Relaxed crystal structures

NaCaCu2O4 (I4/mmm), relaxed in r2SCAN:
{"group": "I4/mmm", "cell": {"a": 5.294, "c": 6.4}, "sites": [["Ca", "2a", 0, 0, 0], ["Na", "2b", 0, 0, 0.5], ["Cu", "4d", 0, 0.5, 0.25], ["O", "8f", 0.25, 0.25, 0.25]]}

CaLaCu2O4 (I4/mmm), relaxed in r2SCAN:
{"group": "I4/mmm", "cell": {"a": 5.592, "c": 6.476}, "sites": [["Ca", "2a", 0, 0, 0], ["La", "2b", 0, 0, 0.5], ["Cu", "4d", 0, 0.5, 0.25], ["O", "8f", 0.25, 0.25, 0.25]]}

CaYCu2O4 (I4/mmm), relaxed in r2SCAN:
{"group": "I4/mmm", "cell": {"a": 5.506, "c": 6.175}, "sites": [["Ca", "2a", 0, 0, 0], ["Y", "2b", 0, 0, 0.5], ["Cu", "4d", 0, 0.5, 0.25], ["O", "8f", 0.25, 0.25, 0.25]]}

Ca3YCu4O8 (I4/mmm), relaxed in r2SCAN:
{"group": "I4/mmm", "cell": {"a": 7.74, "c": 6.264}, "sites": [["Y", "2a", 0, 0, 0], ["Ca", "2b", 0, 0, 0.5], ["Ca", "4c", 0, 0.5, 0], ["Cu", "8f", 0.25, 0.25, 0.25], ["O", "16n", 0, 0.2454, 0.241]]}

Ca5La3Cu8O16 (P4/mmm), relaxed in r2SCAN:
{"group": "P4/mmm", "cell": {"a": 7.856, "c": 6.447}, "sites": [["Ca", "1a", 0, 0, 0], ["Ca", "1b", 0, 0, 0.5], ["Ca", "1d", 0.5, 0.5, 0.5], ["Ca", "2f", 0, 0.5, 0], ["La", "1c", 0.5, 0.5, 0], ["La", "2e", 0, 0.5, 0.5], ["Cu", "8r", 0.2479, 0.2479, 0.2461], ["O", "8s", 0.2505, 0, 0.2488], ["O", "8t", 0.2505, 0.5, 0.2494]]}

Ca5La3Cu8O16 (P4/mmm), relaxed in r2SCAN+U:
{"group": "P4/mmm", "cell": {"a": 7.885, "c": 6.426}, "sites": [["Ca", "1a", 0, 0, 0], ["Ca", "1b", 0, 0, 0.5], ["Ca", "1d", 0.5, 0.5, 0.5], ["Ca", "2f", 0, 0.5, 0], ["La", "1c", 0.5, 0.5, 0], ["La", "2e", 0, 0.5, 0.5], ["Cu", "8r", 0.2479, 0.2479, 0.2452], ["O", "8s", 0.2508, 0, 0.2493], ["O", "8t", 0.2506, 0.5, 0.2493]]}

Ca2LaAgCu2O6 (P4/mmm), relaxed in r2SCAN:
{"group": "P4/mmm", "cell": {"a": 4.029, "c": 9.564}, "sites": [["Ag", "1a", 0, 0, 0], ["O", "2f", 0, 0.5, 0], ["Ca", "2h", 0.5, 0.5, 0.1615], ["Cu", "2g", 0, 0, 0.3288], ["O", "4i", 0, 0.5, 0.3329], ["La", "1d", 0.5, 0.5, 0.5]]}

KNaCaCuO2 (I-4m2), relaxed in r2SCAN:
{"group": "I-4m2", "cell": {"a": 4.677, "c": 9.273}, "sites": [["Cu", "2a", 0, 0, 0], ["K", "2b", 0, 0, 0.5], ["Na", "2c", 0, 0.5, 0.25], ["Ca", "2d", 0, 0.5, 0.75], ["O", "4e", 0, 0, 0.2022]]}

Ca5Y3Cu8O16 (P4/mmm), relaxed in r2SCAN:
{"group": "P4/mmm", "cell": {"a": 7.767, "c": 6.215}, "sites": [["Ca", "1a", 0, 0, 0], ["Ca", "1b", 0, 0, 0.5], ["Ca", "1d", 0.5, 0.5, 0.5], ["Ca", "2f", 0, 0.5, 0], ["Y", "1c", 0.5, 0.5, 0], ["Y", "2e", 0, 0.5, 0.5], ["Cu", "8r", 0.2493, 0.2493, 0.251], ["O", "8s", 0.2576, 0, 0.2582], ["O", "8t", 0.2526, 0.5, 0.2482]]}

Ca3Y2Cu5O10 (P4/mmm), relaxed in r2SCAN:
{"group": "P4/mmm", "cell": {"a": 3.889, "c": 15.621}, "sites": [["Cu", "1a", 0, 0, 0], ["O", "2f", 0, 0.5, 0], ["Ca", "2h", 0.5, 0.5, 0.096], ["Cu", "2g", 0, 0, 0.2031], ["O", "4i", 0, 0.5, 0.2078], ["Y", "2h", 0.5, 0.5, 0.2992], ["O", "4i", 0, 0.5, 0.3959], ["Cu", "2g", 0, 0, 0.3993], ["Ca", "1d", 0.5, 0.5, 0.5]]}

Ca2YCu3O6 (C2/m), relaxed in r2SCAN:
{"group": "C2/m", "cell": {"a": 8.294, "b": 5.489, "c": 6.31, "beta": 101.73}, "sites": [["Y", "2a", 0, 0, 0], ["Ca", "4i", 0.3362, 0, 0.3388], ["Cu", "2c", 0, 0, 0.5], ["Cu", "4i", 0.6633, 0, 0.1642], ["O", "8j", 0.0776, 0.2442, 0.3218], ["O", "4e", 0.25, 0.25, 0]]}
